Relaxed structures: R-3m CdCN2(01-12) on I-4 ZnGa2S4(100)

6 cells of CdCN2(01-12) on 2 of ZnGa2S4(100), with [01-1-1] along [001]; the film is strained by −0.4% and −2.0% in the plane and +1.7% along its normal. The learned potential PET-MAD placed the film on the substrate, for up to three pairs of terminations. DFT then relaxed up to 6 Å on each side of the interface, with the rest of the substrate held and the rest of the film rigid, and the same atoms of each slab alone.

The interface (42 C, 42 Cd, 28 Ga, 84 N, 56 S and 14 Zn atoms), relaxed in r2SCAN+rVV10:
266
Lattice="0 10.3367 0 -10.5575 0 0 0 0 53.76" pbc="T T F"
S -9.185 1.212 7.313
S -3.906 1.212 7.313
S -6.634 3.956 7.426
S -1.355 3.956 7.426
Ga -7.953 2.518 8.554
Ga -2.674 2.518 8.554
Zn -10.253 0.399 9.037
Zn -4.974 0.399 9.037
Ga -5.607 4.748 9.149
Ga -0.328 4.748 9.149
S -6.607 6.545 10.066
S -1.328 6.545 10.066
S -9.174 8.983 10.11
S -3.896 8.983 10.11
S -6.657 1.396 10.173
S -1.378 1.396 10.173
S -9.187 3.785 10.158
S -3.908 3.785 10.158
Zn -7.941 5.214 11.492
Zn -2.662 5.214 11.492
Ga -10.542 7.769 11.466
Ga -5.263 7.769 11.466
Ga -7.892 10.332 11.457
Ga -2.613 10.332 11.457
S -9.246 1.339 12.73
S -3.967 1.339 12.73
S -6.547 3.832 12.769
S -1.269 3.832 12.769
S -6.651 8.981 12.803
S -1.372 8.981 12.803
S -9.227 6.544 12.865
S -3.949 6.544 12.865
Zn -5.279 0 14.108
Zn 0 0 14.108
Ga -7.918 2.584 14.108
Ga -2.639 2.584 14.108
Ga -5.279 5.168 14.108
Ga 0 5.168 14.108
S -9.298 3.813 15.445
S -4.019 3.813 15.445
S -6.616 6.524 15.368
S -1.337 6.524 15.368
S -9.178 8.981 15.411
S -3.899 8.981 15.411
S -6.581 1.356 15.488
S -1.302 1.356 15.488
Ga -7.918 0 16.748
Ga -2.639 0 16.748
Zn -7.918 5.168 16.748
Zn -2.639 5.168 16.748
Ga -5.279 7.753 16.748
Ga 0 7.753 16.748
S -9.255 1.356 18.007
S -3.976 1.356 18.007
S -6.538 3.813 18.05
S -1.26 3.813 18.05
S -9.221 6.524 18.127
S -3.942 6.524 18.127
S -6.659 8.981 18.085
S -1.38 8.981 18.085
Zn -5.279 0 19.387
Zn 0 0 19.387
Ga -7.918 2.584 19.387
Ga -2.639 2.584 19.387
Ga -5.279 5.168 19.387
Ga 0 5.168 19.387
S -1.339 6.546 20.618
S -6.602 6.556 20.625
S -9.287 3.835 20.727
S -4.021 3.825 20.726
S -9.171 8.984 20.669
S -3.907 8.99 20.708
S -6.582 1.344 20.766
S -1.32 1.335 20.77
Zn -7.882 5.224 21.993
Zn -2.637 5.224 21.995
Ga -5.289 7.769 22.039
Ga -0.011 7.78 21.994
Ga -7.93 10.326 22.032
Ga -2.669 0 22.064
S -9.191 1.389 23.283
S -6.652 3.78 23.333
S -1.383 3.772 23.291
S -3.868 1.372 23.418
S -3.959 6.539 23.438
S -9.221 6.577 23.39
S -6.661 8.979 23.395
S -1.377 8.959 23.377
Ga -10.233 4.764 24.235
Ga -4.942 4.715 24.342
Zn -0.245 0.332 24.451
Zn -5.57 0.368 24.512
Ga -7.934 2.54 24.919
Ga -2.523 2.55 24.998
S -9.271 3.979 25.989
S -3.878 3.975 26.072
S -1.321 1.143 26.184
S -6.781 1.164 26.172
N -9.181 8.381 28.362
N -5.646 8.418 28.357
N -2.133 8.404 28.432
N -2.158 3.231 28.551
N -5.655 3.232 28.721
N -9.143 3.199 28.757
C -9.182 9.505 28.843
Cd -0.389 1.82 28.93
C -2.14 4.381 28.948
C -5.629 9.52 28.879
C -2.149 9.523 28.919
Cd -7.389 1.786 28.996
C -5.66 4.405 29.02
Cd -3.892 7.05 28.967
Cd -0.374 7.048 28.989
Cd -7.416 7.065 28.964
Cd -3.894 1.844 29.051
C -9.157 4.372 29.068
N -9.186 0.309 29.325
N -5.662 5.608 29.333
N -2.126 5.554 29.344
N -5.616 0.31 29.398
N -2.159 0.326 29.405
N -9.175 5.571 29.377
N -7.41 2.09 31.349
N -0.386 2.109 31.3
N -7.417 7.305 31.288
N -3.89 7.298 31.289
N -0.378 7.296 31.305
N -3.888 2.11 31.369
Cd -9.183 0.653 31.742
Cd -5.651 0.635 31.777
Cd -2.128 0.642 31.772
C -7.409 3.223 31.811
C -3.895 3.245 31.826
C -0.38 3.231 31.791
Cd -9.171 5.821 31.769
Cd -5.66 5.834 31.753
Cd -2.133 5.819 31.757
C -7.421 8.419 31.8
C -3.89 8.41 31.805
C -0.372 8.414 31.808
N -7.407 4.361 32.274
N -3.901 4.385 32.283
N -0.377 4.359 32.279
N -7.427 9.535 32.305
N -3.891 9.524 32.314
N -0.365 9.534 32.306
N -9.174 1.042 34.119
N -5.654 1.042 34.119
N -2.135 1.042 34.119
N -9.174 6.21 34.119
N -5.654 6.21 34.119
N -2.135 6.21 34.119
C -9.174 2.157 34.632
C -5.654 2.157 34.632
C -2.135 2.157 34.632
Cd -7.414 4.741 34.632
Cd -3.895 4.741 34.632
Cd -0.376 4.741 34.632
C -9.174 7.325 34.632
C -5.654 7.325 34.632
C -2.135 7.325 34.632
Cd -7.414 9.909 34.632
Cd -3.895 9.909 34.632
Cd -0.376 9.909 34.632
N -9.174 3.272 35.146
N -5.654 3.272 35.146
N -2.135 3.272 35.146
N -9.174 8.441 35.146
N -5.654 8.441 35.146
N -2.135 8.441 35.146
N -7.414 5.05 36.989
N -3.895 5.05 36.989
N -0.376 5.05 36.989
N -7.414 10.218 36.989
N -3.895 10.218 36.989
N -0.376 10.218 36.989
C -7.414 0.997 37.502
C -3.895 0.997 37.502
C -0.376 0.997 37.502
Cd -9.174 3.581 37.502
Cd -5.654 3.581 37.502
Cd -2.135 3.581 37.502
C -7.414 6.165 37.502
C -3.895 6.165 37.502
C -0.376 6.165 37.502
Cd -9.174 8.749 37.502
Cd -5.654 8.749 37.502
Cd -2.135 8.749 37.502
N -7.414 2.112 38.016
N -3.895 2.112 38.016
N -0.376 2.112 38.016
N -7.414 7.281 38.016
N -3.895 7.281 38.016
N -0.376 7.281 38.016
N -9.174 3.889 39.86
N -5.654 3.889 39.86
N -2.135 3.889 39.86
N -9.174 9.058 39.86
N -5.654 9.058 39.86
N -2.135 9.058 39.86
Cd -7.414 2.421 40.373
Cd -3.895 2.421 40.373
Cd -0.376 2.421 40.373
C -9.174 5.005 40.373
C -5.654 5.005 40.373
C -2.135 5.005 40.373
Cd -7.414 7.589 40.373
Cd -3.895 7.589 40.373
Cd -0.376 7.589 40.373
C -9.174 10.173 40.373
C -5.654 10.173 40.373
C -2.135 10.173 40.373
N -9.174 0.952 40.887
N -5.654 0.952 40.887
N -2.135 0.952 40.887
N -9.174 6.12 40.887
N -5.654 6.12 40.887
N -2.135 6.12 40.887
N -7.413 2.77 42.718
N -3.894 2.77 42.718
N -0.375 2.77 42.718
N -7.413 7.938 42.718
N -3.894 7.938 42.718
N -0.375 7.938 42.718
Cd -9.175 1.327 43.25
Cd -5.655 1.327 43.25
Cd -2.136 1.327 43.25
C -7.416 3.902 43.184
C -3.897 3.902 43.184
C -0.377 3.902 43.184
Cd -9.175 6.495 43.25
Cd -5.655 6.495 43.25
Cd -2.136 6.495 43.25
C -7.416 9.071 43.184
C -3.897 9.071 43.184
C -0.377 9.071 43.184
N -7.415 5.032 43.654
N -3.896 5.032 43.654
N -0.377 5.032 43.654
N -7.415 10.2 43.654
N -3.896 10.2 43.654
N -0.377 10.2 43.654
N -9.171 1.56 45.679
N -5.652 1.56 45.679
N -2.133 1.56 45.679
N -9.171 6.729 45.679
N -5.652 6.729 45.679
N -2.133 6.729 45.679
Cd -7.41 0.07 45.995
Cd -3.891 0.07 45.995
Cd -0.372 0.07 45.995
Cd -7.41 5.238 45.995
Cd -3.891 5.238 45.995
Cd -0.372 5.238 45.995
C -9.168 2.731 46.084
C -5.649 2.731 46.084
C -2.13 2.731 46.084
C -9.168 7.9 46.084
C -5.649 7.9 46.084
C -2.13 7.9 46.084
N -9.17 3.883 46.473
N -5.651 3.883 46.473
N -2.131 3.883 46.473
N -9.17 9.051 46.473
N -5.651 9.051 46.473
N -2.131 9.051 46.473

The strained slab of R-3m CdCN2(01-12) alone (42 C, 42 Cd and 84 N atoms), relaxed in r2SCAN+rVV10:
168
Lattice="0 10.3367 0 -10.5575 0 0 0 0 32" pbc="T T F"
N -9.174 3.244 7.002
N -5.655 3.244 7.003
N -2.136 3.244 7.003
N -9.174 8.412 7.003
N -5.655 8.412 7.003
N -2.136 8.412 7.003
C -9.174 4.388 7.419
C -5.655 4.388 7.419
C -2.136 4.388 7.419
C -9.174 9.556 7.419
C -5.655 9.556 7.419
C -2.136 9.556 7.419
Cd -7.415 1.883 7.505
Cd -3.896 1.883 7.505
Cd -0.376 1.883 7.505
Cd -7.415 7.052 7.505
Cd -3.896 7.052 7.505
Cd -0.376 7.052 7.505
N -9.175 0.385 7.845
N -5.655 0.385 7.845
N -2.136 0.385 7.845
N -9.175 5.553 7.845
N -5.655 5.553 7.845
N -2.136 5.553 7.845
N -7.415 2.111 9.826
N -3.895 2.111 9.826
N -0.376 2.111 9.826
N -7.415 7.279 9.826
N -3.895 7.279 9.826
N -0.376 7.279 9.826
Cd -9.174 0.645 10.26
Cd -5.655 0.645 10.261
Cd -2.136 0.645 10.261
C -7.415 3.236 10.31
C -3.896 3.236 10.31
C -0.377 3.236 10.31
Cd -9.174 5.813 10.26
Cd -5.655 5.813 10.26
Cd -2.136 5.813 10.26
C -7.415 8.405 10.31
C -3.896 8.405 10.31
C -0.377 8.405 10.31
N -7.415 4.364 10.79
N -3.896 4.364 10.79
N -0.377 4.364 10.79
N -7.415 9.533 10.79
N -3.896 9.533 10.79
N -0.377 9.533 10.79
N -9.173 1.019 12.62
N -5.654 1.019 12.62
N -2.135 1.019 12.62
N -9.173 6.188 12.62
N -5.654 6.188 12.62
N -2.135 6.188 12.62
C -9.173 2.135 13.133
C -5.654 2.135 13.133
C -2.135 2.135 13.133
Cd -7.414 4.719 13.133
Cd -3.895 4.719 13.133
Cd -0.376 4.719 13.133
C -9.173 7.303 13.133
C -5.654 7.303 13.133
C -2.135 7.303 13.133
Cd -7.414 9.887 13.133
Cd -3.895 9.887 13.133
Cd -0.376 9.887 13.133
N -9.173 3.25 13.647
N -5.654 3.25 13.647
N -2.135 3.25 13.647
N -9.173 8.418 13.647
N -5.654 8.418 13.647
N -2.135 8.418 13.647
N -7.414 5.027 15.49
N -3.895 5.027 15.49
N -0.375 5.027 15.49
N -7.414 10.196 15.49
N -3.895 10.196 15.49
N -0.375 10.196 15.49
C -7.414 0.975 16.003
C -3.895 0.975 16.003
C -0.375 0.975 16.003
Cd -9.174 3.559 16.003
Cd -5.654 3.559 16.003
Cd -2.135 3.559 16.003
C -7.414 6.143 16.003
C -3.895 6.143 16.003
C -0.375 6.143 16.003
Cd -9.174 8.727 16.003
Cd -5.654 8.727 16.003
Cd -2.135 8.727 16.003
N -7.414 2.09 16.517
N -3.895 2.09 16.517
N -0.375 2.09 16.517
N -7.414 7.258 16.517
N -3.895 7.258 16.517
N -0.375 7.258 16.517
N -9.173 3.867 18.361
N -5.654 3.867 18.361
N -2.135 3.867 18.361
N -9.173 9.036 18.361
N -5.654 9.036 18.361
N -2.135 9.036 18.361
Cd -7.414 2.398 18.874
Cd -3.895 2.398 18.874
Cd -0.376 2.398 18.874
C -9.173 4.983 18.874
C -5.654 4.983 18.874
C -2.135 4.983 18.874
Cd -7.414 7.567 18.874
Cd -3.895 7.567 18.874
Cd -0.376 7.567 18.874
C -9.173 10.151 18.874
C -5.654 10.151 18.874
C -2.135 10.151 18.874
N -9.173 0.93 19.388
N -5.654 0.93 19.388
N -2.135 0.93 19.388
N -9.173 6.098 19.388
N -5.654 6.098 19.388
N -2.135 6.098 19.388
N -7.413 2.748 21.219
N -3.894 2.748 21.219
N -0.375 2.748 21.219
N -7.413 7.916 21.219
N -3.894 7.916 21.219
N -0.375 7.916 21.219
C -7.416 3.88 21.685
C -3.897 3.88 21.685
C -0.377 3.88 21.685
C -7.416 9.048 21.685
C -3.897 9.048 21.685
C -0.377 9.048 21.685
Cd -9.175 1.305 21.751
Cd -5.655 1.305 21.751
Cd -2.136 1.305 21.751
Cd -9.175 6.473 21.751
Cd -5.655 6.473 21.751
Cd -2.136 6.473 21.751
N -7.415 5.01 22.154
N -3.896 5.01 22.154
N -0.377 5.01 22.154
N -7.415 10.178 22.154
N -3.896 10.178 22.154
N -0.377 10.178 22.154
N -9.171 1.538 24.18
N -5.652 1.538 24.18
N -2.133 1.538 24.18
N -9.171 6.706 24.18
N -5.652 6.706 24.18
N -2.133 6.706 24.18
Cd -7.41 0.048 24.496
Cd -3.891 0.048 24.496
Cd -0.372 0.048 24.496
Cd -7.41 5.216 24.496
Cd -3.891 5.216 24.496
Cd -0.372 5.216 24.496
C -9.168 2.709 24.585
C -5.649 2.709 24.585
C -2.13 2.709 24.585
C -9.168 7.878 24.585
C -5.649 7.878 24.585
C -2.13 7.878 24.585
N -9.17 3.861 24.974
N -5.65 3.861 24.974
N -2.131 3.861 24.974
N -9.17 9.029 24.974
N -5.65 9.029 24.974
N -2.131 9.029 24.974
